Relaxed structures from a DFT study of interstitial Cl in amorphous In-Ga-Zn oxide (In:Ga:Zn = 1:2:1)

They can include metastable forms and reference structures, such as a clean host or a free molecule. Learned potentials proposed many of the starting structures, and made any amorphous part.

A periodic cell (ClGa36In18O99Zn18, charge -1), relaxed in r2SCAN:
172
Lattice="13.0226 0 0 0 13.0226 0 0 0 13.0226" pbc="T T T"
Ga 3.99 2.603 0.019
Zn 7.085 1.371 0.141
O 6.415 9.21 0.209
O 11.037 0.083 0.338
O 0.869 12.233 0.279
Ga 6.01 7.419 0.431
O 2.267 6.482 0.517
Zn 9.051 6.985 0.679
O 4.042 11.065 0.696
O 10.834 3.005 0.895
O 7.322 3.593 0.935
Ga 10.934 9.19 0.886
Zn 2.194 10.994 0.909
O 6.014 12.891 0.851
O 1.538 9.257 1.28
O 8.548 1.251 1.48
O 11.973 7.684 1.46
O 9.283 8.682 1.621
In 5.939 10.787 1.625
O 9.895 5.49 1.684
In 12.393 12.263 1.735
O 4.6 2.367 1.787
O 11.751 10.371 2.037
In 9.057 3.224 2.064
In 5.602 4.432 2.076
O 5.591 6.628 2.059
Zn 12.612 2.903 2.219
In 1.688 5.556 2.246
O 8.026 11.352 2.211
Ga 11.523 6.139 2.337
O 12.805 4.814 2.413
Zn 5.064 0.58 2.504
Zn 0.178 8.796 2.542
O 3.404 4.635 2.729
Ga 8.181 0.07 2.792
O 1.5 2.434 2.817
Ga 8.455 9.672 2.927
O 12.308 1.036 2.968
O 6.678 9.158 3.042
Ga 3.317 2.802 3.137
O 1.044 12.02 3.176
O 5.178 11.788 3.367
O 1.127 7.056 3.507
Ga 5.501 7.826 3.511
O 10.553 3.174 3.601
Ga 1.348 0.804 3.703
O 3.953 8.822 3.664
O 6.748 0.829 3.765
O 7.905 3.989 3.756
O 9.605 0.146 4.008
O 3.368 1.095 3.996
Ga 10.918 1.446 4.143
O 5.127 3.597 4.077
Zn 3.761 10.756 4.119
O 11.186 6.476 4.196
O 12.745 9.229 4.378
O 9.538 9.779 4.405
In 9.617 4.912 4.589
Ga 0.334 10.941 4.597
In 2.293 8.245 4.782
Zn 10.974 8.527 4.755
O 5.753 6.612 4.861
In 6.783 2.669 5.021
Zn 0.03 6.071 5.006
Ga 5.968 12.501 5.023
O 2.069 10.388 5.136
Ga 4.8 5.067 5.191
O 11.974 11.933 5.33
In 9.666 11.608 5.391
O 0.569 4.234 5.507
O 1.2 0.701 5.577
O 7.477 11.665 5.711
O 4.277 11.854 5.793
O 11.433 1.589 5.888
O 3.187 5.522 5.875
O 8.799 6.4 5.852
In 3.296 0.716 6.214
O 5.652 1.034 6.191
O 1.048 7.321 6.166
Zn 12.067 3.426 6.321
Ga 12.637 0.279 6.426
Ga 2.113 4.1 6.445
O 10.225 4.071 6.37
Zn 6.976 6.22 6.405
O 5.99 4.407 6.511
O 8.082 2.093 6.567
O 3.609 8.528 6.607
O 3.279 2.736 6.754
O 10.703 8.499 6.832
Ga 10.079 6.672 7.133
In 3.054 10.649 7.089
O 11.819 6.138 7.208
Zn 12.652 7.993 7.34
O 10.139 11.565 7.447
Ga 9.474 2.898 7.515
Zn 7.059 10.911 7.471
Ga 6.953 1.007 7.591
In 2.491 6.897 7.621
Cl 0.135 10.232 7.575
Zn 4.892 3.331 7.75
O 6.518 7.511 7.775
Ga 4.961 8.475 7.948
O 2.424 12.541 7.894
O 8.323 9.588 8.137
Ga 10.144 9.807 8.068
O 5.269 10.331 8.075
O 12.226 3.378 8.247
O 1.891 4.889 8.168
O 12.36 0.357 8.252
O 7.355 12.536 8.506
O 9.588 1.425 8.669
Ga 10.58 12.912 8.666
O 6.086 2.103 8.757
O 9.126 6.723 8.759
In 12.84 5.28 8.884
O 4.072 7.161 8.913
O 0.78 7.355 8.907
Ga 7.811 8.028 8.944
O 9.188 3.958 9.025
O 2.92 9.845 9.011
O 4.124 3.531 9.625
In 12.728 2.032 9.676
O 10.786 9.446 9.75
Ga 1.842 12.31 9.663
Ga 2.558 4.395 9.896
Ga 4.455 10.616 9.87
Ga 9.662 5.429 10.005
In 1.246 9.048 10.051
O 11.399 6.006 10.212
Ga 5.57 2.687 10.405
O 0.849 3.829 10.38
O 5.304 8.973 10.384
O 0.707 11.016 10.399
O 10.68 12.335 10.379
Zn 7.383 12.391 10.371
In 9.004 2.489 10.518
O 1.124 0.787 10.574
O 3.454 12.054 10.555
Ga 3.998 7.579 10.725
O 7.953 8.352 10.745
Zn 11.908 10.889 10.738
O 7.085 3.555 10.933
O 2.873 5.891 10.873
O 11.075 2.248 11.041
O 5.86 11.391 11.053
Ga 9.621 9.196 11.198
O 8.35 10.758 11.407
O 2.739 8.705 11.51
Ga 6.713 9.682 11.458
O 8.232 0.755 11.552
O 9.217 4.686 11.672
Ga 11.929 6.899 11.778
O 0.166 8.196 11.771
O 5.307 1.688 11.925
In 9.63 12.196 12.211
Zn 0.701 4.002 12.346
O 4.764 6.908 12.257
O 10.3 7.718 12.27
In 4.514 12.592 12.327
Ga 1.333 0.757 12.444
Ga 7.214 4.622 12.409
O 10.764 10.295 12.371
Ga 3.548 5.468 12.571
O 12.409 5.376 12.701
Ga 11.434 1.747 12.759
O 2.597 3.816 12.76
Zn 10.664 4.653 12.937
O 7.425 6.362 12.943
Ga 1.684 8.109 12.905
O 3.044 0.974 12.972
O 0.21 2.134 13.01
O 5.087 4.375 12.964

A periodic cell (ClGa36In18O99Zn18, charge -1), relaxed in HSE06:
172
Lattice="13.0226 0 0 0 13.0226 0 0 0 13.0226" pbc="T T T"
Ga 3.976 2.602 0.005
Zn 7.084 1.283 0.083
O 6.38 9.218 0.206
O 0.858 12.245 0.278
O 10.994 0.089 0.351
Ga 5.99 7.423 0.422
O 2.283 6.484 0.516
Zn 9.059 7.015 0.686
O 4.028 11.08 0.695
O 5.997 12.863 0.84
O 10.811 3.003 0.902
Ga 10.934 9.21 0.879
Zn 2.178 10.987 0.886
O 7.344 3.777 1.028
O 1.539 9.248 1.253
O 8.467 1.313 1.496
O 11.959 7.707 1.466
O 9.28 8.725 1.607
In 5.918 10.792 1.627
O 9.915 5.52 1.684
In 12.387 12.272 1.722
O 4.538 2.343 1.786
In 5.541 4.451 2.042
O 5.551 6.646 2.048
O 11.756 10.389 2.015
In 9.055 3.249 2.099
In 1.693 5.584 2.237
O 7.998 11.377 2.227
Zn 12.517 2.947 2.331
O 12.815 4.859 2.409
Ga 11.526 6.17 2.352
Zn 5.072 0.588 2.494
Zn 0.18 8.811 2.524
Ga 8.153 0.095 2.79
O 1.423 2.404 2.801
O 3.353 4.602 2.772
Ga 8.442 9.696 2.917
O 12.28 0.992 2.98
O 6.672 9.166 3.026
Ga 3.229 2.776 3.085
O 1.031 12.014 3.181
O 5.165 11.804 3.366
O 1.156 7.07 3.51
Ga 5.496 7.836 3.505
O 10.648 3.168 3.582
Ga 1.301 0.792 3.714
O 3.951 8.829 3.684
O 6.727 0.84 3.776
O 8.036 3.931 3.851
O 9.569 0.164 4.018
O 3.318 1.135 4.02
O 5.221 3.666 4.027
Zn 3.761 10.761 4.13
Ga 10.908 1.425 4.155
O 11.2 6.473 4.21
O 12.744 9.234 4.362
O 9.527 9.796 4.394
In 9.689 4.902 4.636
Ga 0.327 10.941 4.597
In 2.292 8.261 4.792
Zn 10.973 8.553 4.764
O 5.762 6.633 4.859
In 6.791 2.681 5.026
Zn 0.065 6.062 4.992
Ga 5.955 12.518 5.026
Ga 4.826 5.075 5.178
O 2.061 10.387 5.151
O 11.96 11.914 5.335
In 9.632 11.614 5.381
O 0.585 4.226 5.529
O 1.18 0.683 5.585
O 7.458 11.666 5.7
O 4.264 11.874 5.793
O 11.434 1.565 5.888
O 3.215 5.503 5.884
O 8.826 6.37 5.884
In 3.271 0.723 6.213
O 5.645 1.046 6.2
O 1.063 7.314 6.163
Zn 12.098 3.382 6.346
Ga 12.624 0.252 6.428
O 10.26 4.032 6.392
Zn 6.987 6.228 6.397
Ga 2.136 4.096 6.453
O 5.987 4.409 6.513
O 8.062 2.103 6.588
O 3.606 8.527 6.61
O 3.274 2.72 6.796
O 10.704 8.504 6.829
In 3.064 10.65 7.085
O 11.817 6.144 7.238
Ga 10.088 6.695 7.158
Zn 12.668 7.982 7.345
O 10.12 11.567 7.428
Ga 9.452 2.9 7.525
Zn 7.056 10.913 7.465
Ga 6.929 1.02 7.602
In 2.502 6.887 7.612
Cl 0.12 10.228 7.577
Zn 4.903 3.334 7.77
O 6.516 7.506 7.784
Ga 4.959 8.469 7.944
O 2.427 12.527 7.886
O 8.321 9.578 8.118
Ga 10.136 9.812 8.053
O 5.268 10.32 8.07
O 12.348 0.358 8.246
O 1.907 4.89 8.171
O 12.259 3.367 8.266
O 7.33 12.542 8.499
Ga 10.578 12.909 8.645
O 9.586 1.418 8.663
O 6.124 2.136 8.791
O 9.128 6.723 8.775
In 12.858 5.27 8.88
O 4.068 7.161 8.906
O 0.805 7.349 8.9
Ga 7.81 8.028 8.942
O 2.925 9.843 8.996
O 9.19 3.946 9.052
In 12.728 2.022 9.689
O 4.156 3.547 9.658
O 10.767 9.442 9.732
Ga 1.851 12.288 9.651
Ga 2.57 4.385 9.894
Ga 4.459 10.6 9.863
Ga 9.683 5.426 10.005
In 1.275 9.03 10.04
O 11.418 5.994 10.201
O 10.694 12.312 10.347
Ga 5.605 2.713 10.441
O 0.865 3.815 10.365
O 5.307 8.964 10.381
O 0.721 10.987 10.381
Zn 7.385 12.358 10.36
O 1.115 0.759 10.547
In 9.013 2.447 10.502
O 3.46 12.035 10.543
Ga 4.011 7.56 10.72
O 7.951 8.369 10.734
Zn 11.918 10.858 10.695
O 2.874 5.881 10.866
O 11.058 2.223 11.043
O 7.144 3.508 11.028
O 5.857 11.379 11.051
Ga 9.621 9.191 11.19
O 8.354 10.753 11.412
O 8.258 0.718 11.533
O 2.751 8.686 11.497
Ga 6.709 9.678 11.463
O 9.246 4.747 11.694
O 0.184 8.18 11.749
Ga 11.934 6.9 11.763
O 5.322 1.677 11.931
O 4.77 6.878 12.242
In 9.666 12.175 12.166
Zn 0.687 3.984 12.329
O 10.312 7.724 12.257
In 4.5 12.579 12.314
Ga 1.321 0.751 12.415
Ga 7.369 4.662 12.432
O 10.775 10.289 12.35
Ga 3.535 5.449 12.56
O 12.421 5.386 12.686
Ga 11.419 1.747 12.772
O 2.569 3.807 12.763
O 3.039 0.973 12.903
O 0.19 2.115 12.943
O 7.433 6.423 12.92
Ga 1.692 8.098 12.887
O 5.03 4.339 12.981
Zn 10.689 4.669 12.976

A periodic cell (Ga36In18O99Zn18), relaxed in r2SCAN:
171
Lattice="13.0226 0 0 0 13.0226 0 0 0 13.0226" pbc="T T T"
Ga 3.959 2.583 0.031
Zn 7.08 1.393 0.185
O 6.39 9.21 0.224
O 0.842 12.159 0.237
O 11.026 0.072 0.361
Ga 5.99 7.419 0.454
O 2.273 6.481 0.564
Zn 9.03 6.974 0.715
O 4.043 11.066 0.714
O 6.011 12.898 0.848
O 10.852 3 0.937
Ga 10.916 9.185 0.918
Zn 2.202 10.987 0.944
O 7.302 3.557 0.96
O 1.542 9.255 1.332
O 8.572 1.24 1.514
O 11.97 7.685 1.482
In 5.938 10.795 1.643
O 9.884 5.481 1.718
O 9.276 8.668 1.668
In 12.393 12.246 1.733
O 4.566 2.364 1.802
In 9.055 3.223 2.093
In 5.569 4.433 2.098
O 5.554 6.636 2.081
O 11.739 10.364 2.068
O 8.028 11.347 2.236
Zn 12.533 2.926 2.313
In 1.666 5.552 2.28
Ga 11.502 6.152 2.366
Zn 5.074 0.591 2.502
O 12.782 4.835 2.471
Zn 0.164 8.798 2.571
Ga 8.196 0.061 2.824
O 1.449 2.447 2.826
O 3.377 4.628 2.764
O 12.3 0.994 3.014
Ga 8.444 9.668 2.966
Ga 3.271 2.797 3.14
O 6.665 9.166 3.066
O 1.049 12.014 3.192
O 5.172 11.812 3.372
Ga 5.481 7.839 3.53
O 10.582 3.159 3.623
O 1.133 7.055 3.555
Ga 1.303 0.819 3.72
O 3.937 8.856 3.683
O 6.761 0.84 3.781
O 7.932 3.99 3.791
O 3.329 1.112 4.013
O 9.62 0.102 4.051
O 5.133 3.618 4.09
Zn 3.753 10.776 4.134
Ga 10.903 1.427 4.18
O 11.175 6.501 4.229
O 12.747 9.237 4.409
O 9.523 9.766 4.457
In 9.625 4.925 4.619
Ga 0.349 10.948 4.609
In 2.294 8.258 4.807
Zn 10.976 8.535 4.756
O 5.727 6.627 4.885
In 6.777 2.688 5.046
Zn 0.033 6.089 5.023
Ga 5.974 12.523 5.027
Ga 4.772 5.08 5.209
O 2.045 10.389 5.236
In 9.645 11.59 5.457
O 12.039 11.814 5.535
O 1.178 0.735 5.595
O 0.54 4.26 5.551
O 7.462 11.667 5.739
O 4.284 11.875 5.783
O 11.419 1.55 5.922
O 3.155 5.539 5.903
O 8.801 6.428 5.889
In 3.278 0.739 6.207
O 5.631 1.049 6.198
O 0.997 7.41 6.209
Zn 12.048 3.4 6.334
O 10.208 4.048 6.383
Zn 6.965 6.221 6.411
Ga 12.65 0.277 6.481
Ga 2.087 4.114 6.481
O 5.968 4.42 6.527
O 8.058 2.098 6.602
O 3.627 8.504 6.614
O 3.248 2.75 6.797
O 10.797 8.55 6.915
In 3.162 10.652 7.097
O 11.78 6.091 7.246
Ga 10.06 6.672 7.18
Zn 12.583 7.921 7.402
Ga 9.453 2.897 7.548
Zn 7.018 10.917 7.494
O 10.128 11.552 7.51
Ga 6.918 1.015 7.614
In 2.455 6.926 7.638
Zn 4.872 3.358 7.773
O 6.493 7.459 7.83
O 2.386 12.505 7.858
Ga 4.952 8.436 7.979
O 8.269 9.551 8.118
Ga 10.072 9.807 8.133
O 5.228 10.31 8.096
O 1.842 4.932 8.203
O 12.348 0.332 8.301
O 12.206 3.33 8.264
O 7.313 12.537 8.528
O 9.563 1.426 8.704
Ga 10.56 12.92 8.715
O 6.039 2.104 8.776
O 9.131 6.742 8.808
In 12.796 5.222 8.917
O 4.025 7.152 8.945
O 0.718 7.447 8.896
Ga 7.78 8.007 8.985
O 2.852 9.814 8.988
O 9.185 3.97 9.053
O 4.114 3.587 9.647
Ga 1.776 12.275 9.61
In 12.704 2.007 9.719
O 10.742 9.435 9.787
Ga 2.534 4.418 9.926
Ga 4.384 10.582 9.905
Ga 9.657 5.431 10.049
O 0.501 10.944 9.962
In 1.24 9.031 10.13
O 11.401 6.011 10.247
Ga 5.543 2.704 10.422
O 0.832 3.813 10.398
O 5.27 8.965 10.396
Zn 7.344 12.413 10.397
O 10.637 12.351 10.431
O 1.086 0.718 10.575
In 8.984 2.499 10.552
O 3.324 11.96 10.612
Ga 3.972 7.569 10.757
O 7.918 8.361 10.775
Zn 11.847 10.892 10.78
O 2.808 5.919 10.916
O 7.066 3.556 10.96
O 5.804 11.398 11.041
O 11.052 2.256 11.076
Ga 9.584 9.191 11.246
O 8.309 10.767 11.44
Ga 6.674 9.695 11.477
O 8.196 0.766 11.583
O 2.738 8.729 11.563
O 9.209 4.681 11.707
Ga 11.922 6.895 11.826
O 0.164 8.198 11.827
O 5.255 1.688 11.923
O 4.755 6.894 12.269
O 10.286 7.715 12.306
In 9.579 12.209 12.261
In 4.488 12.587 12.333
Ga 1.317 0.709 12.439
Zn 0.682 3.971 12.372
Ga 7.167 4.612 12.447
O 10.734 10.297 12.404
Ga 3.532 5.463 12.597
O 12.408 5.367 12.736
Ga 11.427 1.738 12.787
O 2.587 3.81 12.762
O 3.014 0.947 13.001
O 0.208 2.095 12.982
O 5.077 4.376 12.989
Zn 10.659 4.641 12.964
O 7.405 6.348 12.986
Ga 1.688 8.105 12.963
